Relaxed structures: amorphous Zr60Si27Sr13 oxide

A learned potential made each cell by melting and quenching, and DFT then relaxed it at 0 K.

A cell of the glass, with its volume free (O65Si9Sr5Zr21), relaxed in r2SCAN+rVV10:
100
Lattice="11.0334 0 0 0 11.0334 0 0 0 11.0334" pbc="T T T"
Si 0.616 2.076 0.102
O 5.305 9.549 0.146
Zr 7.794 2.604 0.341
O 4.225 0.887 0.377
Zr 5.92 5.299 0.351
O 1.732 9.019 0.424
O 6.872 0.677 0.548
O 3.916 4.737 0.482
O 10.209 2.636 0.659
O 0.554 5.221 0.654
O 9.995 10.495 0.728
Si 5.963 8.224 0.784
O 9.528 7.102 0.901
Zr 3.977 2.779 0.978
O 4.803 7.082 1.037
Zr 2.811 7.439 1.297
O 1.034 1.147 1.401
O 6.066 3.366 1.539
Zr 0.639 10.149 1.836
Si 0.786 5.066 2.24
O 6.702 8.533 2.174
O 6.874 5.598 2.259
O 8.479 2.602 2.368
Si 10.059 7.27 2.406
O 2.15 5.924 2.498
O 0.346 8.215 2.555
Zr 10.453 2.06 2.72
O 3.578 8.557 2.729
O 3.821 2.757 2.922
O 0.779 3.621 2.959
O 10.539 5.784 2.978
Sr 7.274 10.787 2.964
O 10.35 0.103 3.343
Zr 7.023 3.722 3.354
O 9.007 7.75 3.504
O 1.927 10.311 3.507
Zr 7.111 7.07 3.594
O 4.554 10.947 3.609
Si 3.446 9.785 3.779
O 6.498 1.812 3.89
Sr 3.53 4.969 4.24
O 5.312 6.657 4.405
Zr 4.657 1.734 4.569
O 10.033 2.302 4.702
O 7.99 5.142 4.675
O 5.733 3.889 4.982
O 6.903 8.703 5.045
Sr 0.856 8.517 5.114
Sr 10.394 4.596 5.286
O 3.599 9.112 5.302
O 8 0.051 5.429
O 1.359 5.976 5.397
Zr 10.088 0.405 5.468
O 3.198 2.922 5.566
O 9.661 9.281 5.624
Si 8.074 9.484 5.894
Zr 4.977 7.719 6.067
O 0.857 10.809 6.123
O 4.96 0.634 6.351
Zr 6.933 4.744 6.447
O 3.687 6.2 6.559
Si 2.072 6.228 6.83
O 6.619 6.644 6.925
O 8.608 3.668 7.13
O 0.594 2.481 7.268
Zr 2.539 3.017 7.352
O 1.619 7.651 7.418
O 7.722 9.384 7.447
Sr 7.099 1.196 7.467
O 9.786 0.697 7.599
O 5.799 3.407 7.595
O 1.67 4.987 7.824
Zr 4.228 10.572 7.842
O 5.135 8.717 7.881
Zr 0.97 0.22 8.039
O 2.823 1.192 8.075
Zr 9.917 2.736 8.395
O 2.457 9.845 8.537
O 8.634 6.623 8.831
Zr 7.12 7.879 8.75
O 3.568 3.874 8.956
Si 5.201 3.954 8.997
O 10.942 9.701 9.085
O 5.537 0.237 9.207
O 5.704 5.466 9.305
Zr 1.395 8.295 9.415
O 10.721 4.164 9.482
O 8.512 1.706 9.627
O 0.296 6.634 9.562
O 0.237 1.308 9.753
O 7.898 9.43 9.914
Zr 9.331 10.671 9.917
Zr 1.797 5.016 9.992
O 5.754 3.082 10.263
O 2.686 6.833 10.3
Zr 9.624 5.843 10.35
Si 5.518 0.111 10.847
O 6.795 7.284 10.785
O 1.922 3.036 10.946
O 8.011 4.537 10.893

A cell of the glass, with its volume free (O66Si10Sr4Zr21), relaxed in r2SCAN+rVV10:
101
Lattice="10.8655 0 0 0 10.8655 0 0 0 10.8655" pbc="T T T"
O 9.843 1.375 0.017
O 10.632 9.861 0.086
O 5.71 4.132 0.241
Zr 1.052 0.472 0.433
O 6.497 1.706 0.358
Zr 7.832 4.405 0.353
Si 5.161 2.567 0.492
O 1.337 5.124 0.499
O 9.49 5.585 0.643
O 5.701 7.83 0.605
Zr 4.318 9.323 0.816
O 0.694 7.549 0.902
Zr 7.779 7.587 0.934
O 7.541 9.591 0.95
Zr 8.124 0.574 1.021
O 1.411 2.468 1.1
O 3.948 5.763 1.177
O 8.813 3.226 1.59
Zr 10.736 3.883 1.693
O 6.891 5.779 1.812
O 4.556 2.803 2.003
Zr 2.088 6.506 1.989
O 3.381 8.117 2.137
Zr 10.725 9.012 2.21
O 1.513 10.479 2.249
O 9.642 0.04 2.413
O 4.382 10.608 2.434
Zr 5.238 4.738 2.456
O 9.039 7.91 2.499
O 7.286 0.972 2.848
O 0.734 5.299 3.061
Sr 2.388 1.755 3.253
O 1.156 8.012 3.367
O 0.091 2.888 3.451
O 3.561 5.402 3.528
Zr 2.897 9.279 3.751
O 6.48 4.117 3.909
Zr 5.67 0.38 4.004
Zr 8.873 0.6 4.242
O 9.082 4.746 4.543
O 10.092 9.648 4.77
O 4.637 9.765 4.771
O 4.412 1.742 4.855
Si 7.758 3.882 4.859
Zr 0.352 4.32 4.857
Si 3.385 6.072 4.979
Sr 9.059 7.41 4.964
O 3.232 7.645 4.962
O 1.79 10.43 5.027
O 8.129 2.334 5.121
O 7.305 10.576 5.096
O 2.014 2.676 5.524
O 10.581 1.112 5.6
Si 0.321 10.435 5.683
O 2.249 5.231 5.758
O 4.795 5.827 5.802
Si 3.532 2.287 6.112
O 10.698 6.117 6.088
O 7.082 4.243 6.385
O 7.085 6.803 6.531
Si 6.104 5.499 6.716
Sr 4.894 8.567 6.698
O 4.359 3.439 6.871
O 10.716 3.757 6.889
O 3.038 1.135 7.169
Zr 0.889 1.86 7.349
O 0.387 10.33 7.328
Sr 7.453 1.927 7.473
Si 10.7 5.311 7.475
O 9.134 8.521 7.554
Zr 3.229 5.014 7.695
O 3.145 7.071 7.769
O 5.677 0.237 7.941
O 2.066 3.354 8.157
O 5.479 5.573 8.211
O 9.911 1.634 8.3
O 3.14 9.533 8.257
Zr 7.94 7.177 8.436
O 1.067 5.589 8.521
O 9.459 5.723 8.458
O 6.454 8.602 8.677
Si 2.556 8.135 8.849
Zr 10.054 9.603 8.925
Zr 3.666 0.435 9.037
O 0.928 8.174 9.102
Si 6.478 10.185 9.067
O 8.025 10.672 9.286
O 1.566 1.274 9.392
O 8.231 3.178 9.574
Si 9.686 2.457 9.681
O 3.452 4.888 9.687
O 10.782 3.593 10.058
O 7.171 6.199 10.13
O 9.174 7.884 10.08
Zr 2.065 3.467 10.168
Zr 0.01 6.428 10.201
O 3.438 7.772 10.207
O 5.323 10.403 10.211
O 3.958 2.217 10.311
Zr 4.968 6.206 10.366
O 2.829 10.439 10.767

A cell of the glass, with its volume free (O65Si9Sr5Zr21), relaxed in r2SCAN+rVV10:
100
Lattice="10.9593 0 0 0 10.9593 0 0 0 10.9593" pbc="T T T"
O 0.848 7.989 0.097
O 5.618 7.582 0.236
O 1.254 2.845 0.342
O 6.906 5.228 0.423
O 9.392 9.005 0.62
Si 4.66 8.726 0.886
O 3.326 7.824 1.118
O 2.296 5.417 1.344
Zr 10.533 10.559 1.4
O 3.37 1.48 1.544
Zr 0.194 4.196 1.508
Sr 6.45 0.848 1.872
O 10.762 6.164 1.916
Zr 1.371 7.369 1.923
Si 6.571 4.873 1.966
O 6.851 3.274 2.2
O 5.028 5.394 2.245
O 5.285 9.363 2.226
O 8.808 10.714 2.593
O 0.76 0.602 2.818
O 0.33 8.971 2.801
O 9.94 3.397 2.923
Sr 8.927 7.667 2.867
O 1.612 3.459 3.035
O 7.632 5.489 3.046
Zr 3.291 4.806 3.103
Zr 2.885 1.465 3.386
O 4.947 0.763 3.825
O 2.374 6.6 3.821
O 3.937 3.175 3.943
O 2.861 10.32 3.925
O 7.607 1.471 4.043
Zr 8.177 3.598 3.987
Si 8.33 10.936 4.113
Zr 4.785 9.682 4.201
O 7.133 9.839 4.39
Zr 0.773 10.343 4.459
Zr 0.379 3.272 4.717
O 10.88 5.257 4.711
O 9.615 10.771 5.141
O 1.393 1.375 5.198
Si 2.439 7.482 5.217
O 6.511 3.567 5.272
O 9.433 7.464 5.331
O 3.995 8.03 5.253
O 1.323 8.616 5.359
Zr 5.841 1.663 5.464
O 9.566 2.683 5.461
O 8.463 5.076 5.654
Si 9.866 5.979 5.743
O 5.141 10.435 6.083
O 1.546 3.73 6.327
O 7.269 1.104 6.63
O 4.116 2.214 6.567
O 4.556 4.949 6.618
O 2.395 6.552 6.555
Sr 7.948 8.894 6.641
O 6.276 6.942 6.684
Zr 6.772 5.008 6.815
Zr 9.189 1.393 7.091
O 2.719 10.877 7.124
O 10.477 5.679 7.246
Zr 1.982 1.885 7.329
Si 4.198 10.308 7.384
Si 4.43 3.551 7.46
Zr 4.37 6.938 7.461
O 0.184 1.078 7.896
O 5.926 3.417 8.04
Zr 1.582 5.169 7.956
O 3.967 8.821 7.994
O 8.902 10.643 8.078
O 3.13 3.616 8.424
O 5.091 0.107 8.502
O 9.061 2.71 8.619
O 7.856 5.234 8.571
O 0.565 3.579 8.747
O 10.345 8.604 9.041
Zr 9.772 4.72 9.126
O 5.399 6.133 9.084
O 2.968 6.307 9.087
O 7.466 8.453 9.07
Sr 1.672 9.688 9.135
O 2.324 1.342 9.303
O 0.443 6.037 9.521
Zr 7.158 6.738 9.93
Zr 8.672 9.909 9.883
Zr 10.929 1.841 9.951
Si 5.354 0.014 10.073
Sr 7.074 3.031 10.147
Si 10.615 7.409 10.087
O 9.232 6.539 10.382
O 5.155 1.525 10.619
O 6.827 10.607 10.595
Zr 3.192 2.41 10.744
O 0.711 0.069 10.814
Zr 4.03 6.011 10.799
O 4.292 9.914 10.765
O 9.327 0.818 10.892
O 9.851 3.736 10.926
O 4.264 4.1 10.875

A cell of the glass, with its volume free (O66Si10Sr4Zr21), relaxed in r2SCAN+rVV10:
101
Lattice="10.9943 0 0 0 10.9943 0 0 0 10.9943" pbc="T T T"
O 9.825 10.037 0.036
Zr 10.824 1.422 0.127
Zr 0.841 9.322 0.335
Si 6.275 1.263 0.488
Si 7.274 4.013 0.497
O 0.018 7.405 0.47
O 1.686 2.652 0.69
Zr 9.267 6.15 0.705
O 1.494 0.271 0.91
Zr 4.403 8.757 1.05
Zr 7.926 9.053 1.01
O 4.75 1.523 1.057
O 7.106 0.061 1.17
O 7.101 2.529 1.17
O 4.329 6.797 1.157
O 7.264 5.372 1.383
O 2.325 8.666 1.601
O 9.772 1.556 1.666
O 10.341 5.103 2.117
Sr 1.709 6.296 2.164
O 8.649 7.516 2.171
O 6.201 8.533 2.275
O 0.183 9.748 2.437
O 5.149 4.031 2.554
Zr 5.503 5.937 2.592
O 4.183 10.02 2.645
Zr 8.154 1.406 2.894
Zr 2.17 10.418 2.915
O 8.614 10.193 2.977
O 8.42 3.414 3.187
O 2.772 1.203 3.385
Si 9.778 4.298 3.43
O 6.182 0.977 3.511
Zr 4.356 2.413 3.453
Si 10.068 9.723 3.606
O 3.719 6.305 3.704
Zr 5.951 9.935 3.816
O 10.946 3.374 4.044
O 2.929 3.786 4.136
O 10.091 8.279 4.312
O 6.551 6.097 4.352
O 9.288 5.385 4.532
Zr 8.317 7.205 4.457
O 1.955 9.423 4.671
O 10.526 10.784 4.749
Si 3.092 5.262 4.783
O 8.585 1.472 4.943
O 7.088 8.765 4.952
O 1.523 5.604 5.118
O 4.543 9.454 5.232
O 4.963 2.527 5.321
Sr 7.26 3.752 5.497
Si 9.808 0.822 5.79
Zr 0.784 3.549 5.843
Si 3.056 9.663 5.824
O 3.995 5.419 6.129
Sr 0.479 7.492 6.135
O 10.973 1.774 6.349
Sr 5.358 7.451 6.395
O 8.804 7.088 6.478
O 3.013 0.077 6.642
O 2.573 3.169 6.904
O 5.928 0.7 7.038
Zr 4.228 1.774 7.026
O 2.699 8.613 7.03
O 9.187 0.011 7.101
O 10.509 4.361 7.167
O 8.173 2.709 7.586
O 5.302 3.436 7.939
Zr 3.334 4.764 7.974
O 1.744 5.939 8.048
Zr 7.406 0.994 8.206
O 7.549 5.08 8.357
Zr 8.592 6.993 8.411
O 6.743 7.744 8.357
O 10.387 8.254 8.523
O 4.928 9.483 8.462
Zr 9.501 3.684 8.735
O 4.94 5.796 8.693
Zr 2.976 9.957 8.704
Si 6.041 4.612 8.838
O 3.382 1.012 8.927
Zr 9.915 10.277 8.934
O 7.693 10.011 9.011
Si 6.325 9.076 9.157
O 0.834 10.672 9.448
O 9.45 1.327 9.523
O 9.946 5.761 9.47
Zr 0.774 6.764 9.553
O 2.998 3.519 9.703
O 0.264 3.169 9.791
O 1.967 8.374 9.791
O 6.302 1.284 9.891
O 6.117 4.09 10.37
Si 1.621 3.773 10.502
O 8.371 7.64 10.555
O 3.558 10.234 10.731
O 8.746 4.095 10.818
O 6.097 8.949 10.758
Zr 3.157 1.274 10.875
O 1.486 5.318 10.892

A cell of the glass, with its volume free (O65Si9Sr5Zr21), relaxed in r2SCAN+rVV10:
100
Lattice="11.0447 0 0 0 11.0447 0 0 0 11.0447" pbc="T T T"
Zr 3.724 1.533 0.212
O 1.499 4.281 0.178
O 5.915 4.673 0.181
Si 10.898 7.628 0.486
Zr 5.148 6.553 0.612
O 4.357 8.527 0.744
O 7.1 7.386 0.823
O 10.201 11.007 0.787
Zr 6.902 3.1 0.945
O 10.448 6.11 0.909
O 10.855 2.611 0.983
O 5.563 1.519 1.058
Sr 6.327 10.13 1.053
O 8.718 4.256 1.401
O 2.652 10.886 1.395
Si 1.223 3.337 1.504
O 2.479 2.377 1.806
O 10.798 8.443 1.895
O 8.077 1.775 2.239
Zr 10.276 10.285 2.55
O 4.804 5.979 2.579
Sr 8.676 6.632 2.608
O 8.293 9.44 2.597
Zr 9.6 2.887 2.791
O 0.708 4.116 2.817
O 6.464 3.809 2.855
O 10.881 1.185 3.214
Zr 2.673 0.493 3.376
Si 5.683 5.019 3.558
O 1.013 9.979 3.836
O 4.134 1.775 3.885
O 1.547 7.175 3.985
O 9.657 4.679 4.147
Si 7.915 9.716 4.141
O 6.781 6.046 4.246
O 3.853 10.09 4.157
O 6.412 10.328 4.15
Sr 6.551 1.853 4.43
Zr 0.581 5.424 4.465
Si 1.043 8.569 4.718
O 9.183 10.604 4.674
O 9.057 2.26 4.787
O 4.815 4.382 4.768
O 1.822 1.509 4.952
O 10.527 8.201 5.037
O 2.195 4.624 5.148
O 7.976 8.424 5.1
Sr 3.656 6.695 5.174
Si 5.084 10.099 5.214
Zr 10.873 1.1 5.313
Zr 3.335 2.959 5.328
O 5.196 8.635 5.957
O 1.995 8.768 6.015
O 5.239 0.355 6.142
Zr 9.417 3.755 6.132
Zr 7.165 6.793 6.109
O 10.887 5.419 6.399
O 11.011 2.666 6.475
Zr 9.495 9.242 6.585
O 8.391 5.43 6.776
O 10.962 10.677 6.754
O 4.288 2.679 7.006
O 5.583 6.339 7.063
O 7.977 10.39 7.251
O 8.193 2.829 7.516
O 2.746 0.187 7.552
O 3.195 6.619 7.621
O 8.328 7.797 7.718
O 10.918 8.223 7.777
Zr 1.485 9.761 7.828
Zr 9.983 6.413 7.936
Zr 4.712 8.005 8.037
Zr 4.462 0.911 8.118
O 5.507 9.961 8.297
Si 7.045 10.457 8.552
Sr 4.883 4.522 8.713
O 2.324 4.34 8.751
O 6.811 1.031 8.862
Si 8.193 1.997 8.886
O 2.909 8.617 8.997
O 9.409 0.946 9.099
Zr 2.128 6.433 9.304
O 0.158 5.799 9.382
O 10.875 3.206 9.473
O 5.834 7.288 9.524
O 4.478 2.357 9.629
O 8.65 5.749 9.555
Si 1.434 3.477 9.734
O 1.027 10.429 9.753
O 7.496 9.695 9.907
Zr 7.858 7.648 10.024
O 1.859 1.948 10.128
O 8.135 2.951 10.223
O 3.962 10.913 10.162
Zr 10.96 0.977 10.331
O 3.637 6.044 10.458
O 9.763 8.139 10.493
Zr 9.819 4.565 10.71
O 1.382 7.771 10.955
Zr 2.778 9.442 10.998

A cell of the glass, with its volume free (O66Si10Sr4Zr21), relaxed in r2SCAN+rVV10:
101
Lattice="11.0232 0 0 0 11.0232 0 0 0 11.0232" pbc="T T T"
Zr 6.901 3.463 0.147
Zr 1.841 9.719 0.132
Zr 10.223 7.126 0.196
Si 3.579 2.33 0.632
O 1.184 6.176 0.663
Sr 9.987 1.574 0.811
O 7.559 0.438 0.905
O 5.218 2.458 0.923
O 0.35 3.631 1.243
O 3.444 8.142 1.186
O 6.647 5.251 1.335
Zr 5.134 6.663 1.254
O 0.621 8.543 1.424
Zr 7.301 9.649 1.736
O 9.866 5.775 1.812
O 9.099 8.756 1.765
O 5.265 10.784 1.811
O 7.964 3.061 1.867
O 2.478 10.443 2.02
O 2.895 2.223 2.113
O 3.694 5.613 2.212
Zr 1.961 7.068 2.312
O 5.81 8.194 2.321
Si 10.967 4.67 2.389
O 10.895 0.211 2.66
Zr 4.151 9.453 2.823
Zr 8.188 4.773 2.933
Sr 6.414 1.619 3.116
O 1.31 5.171 3.16
Zr 10.529 9.269 3.153
Zr 3.04 3.905 3.338
Zr 1.655 0.61 3.501
O 7.85 6.691 3.468
O 7.289 10.405 3.642
O 10.078 4.135 3.655
O 0.469 7.572 3.738
O 2.975 8.101 3.794
O 4.919 3.44 3.875
O 1.539 2.534 4.183
O 3.691 0.239 4.301
O 7.33 3.832 4.512
O 9.169 8.753 4.721
O 1.088 9.995 4.656
Si 8.289 7.373 4.826
Si 5.837 4.175 5.025
O 5.531 5.742 5.138
O 5.061 9.316 5.175
O 2.826 4.422 5.283
Zr 1.621 8.029 5.416
Zr 0.585 3.811 5.504
O 7.027 7.972 5.646
Zr 7.365 9.998 5.628
Si 4.438 10.747 5.637
O 10.265 2.348 5.676
O 8.968 6.298 5.794
O 0.587 6.056 5.894
O 8.904 0.17 5.954
O 5.799 0.576 6.08
O 3.243 7.187 6.137
Zr 5.143 7.263 6.381
O 5.428 3.515 6.453
Si 9.316 1.534 6.672
Si 10.219 6.061 6.749
O 3.45 10.563 6.935
O 1.549 3.308 7.214
Zr 3.378 4.173 7.185
O 10.101 4.53 7.204
O 8.046 2.35 7.37
O 1.303 8.5 7.426
O 7.747 9.615 7.783
Zr 5.923 1.978 7.867
O 4.476 5.741 7.969
O 6.79 6.665 8.034
O 10.371 7.115 7.956
O 5.041 8.64 8.016
O 10.203 1.284 8.054
O 3.992 2.522 8.167
Si 4.123 9.923 8.332
Si 0.94 7.332 8.512
Sr 10.132 9.806 8.525
Sr 1.876 1.303 8.733
O 5.185 0.067 8.761
Zr 9.739 3.316 8.803
O 1.724 5.925 8.76
Si 5.761 5.791 8.958
Zr 7.045 8.416 9.156
O 6.284 4.35 9.382
O 2.992 9.729 9.435
O 0.38 2.893 9.741
O 6.506 1.85 9.783
O 0.643 8.139 9.917
O 10.289 5.414 10.078
O 8.784 8.079 10.095
O 5.523 6.761 10.26
O 8.679 3.088 10.377
Zr 1.196 4.62 10.442
O 0.518 10.928 10.477
O 3.502 0.927 10.836
O 2.978 3.597 10.842
O 6.316 9.438 10.774
Zr 5.63 0.366 10.853
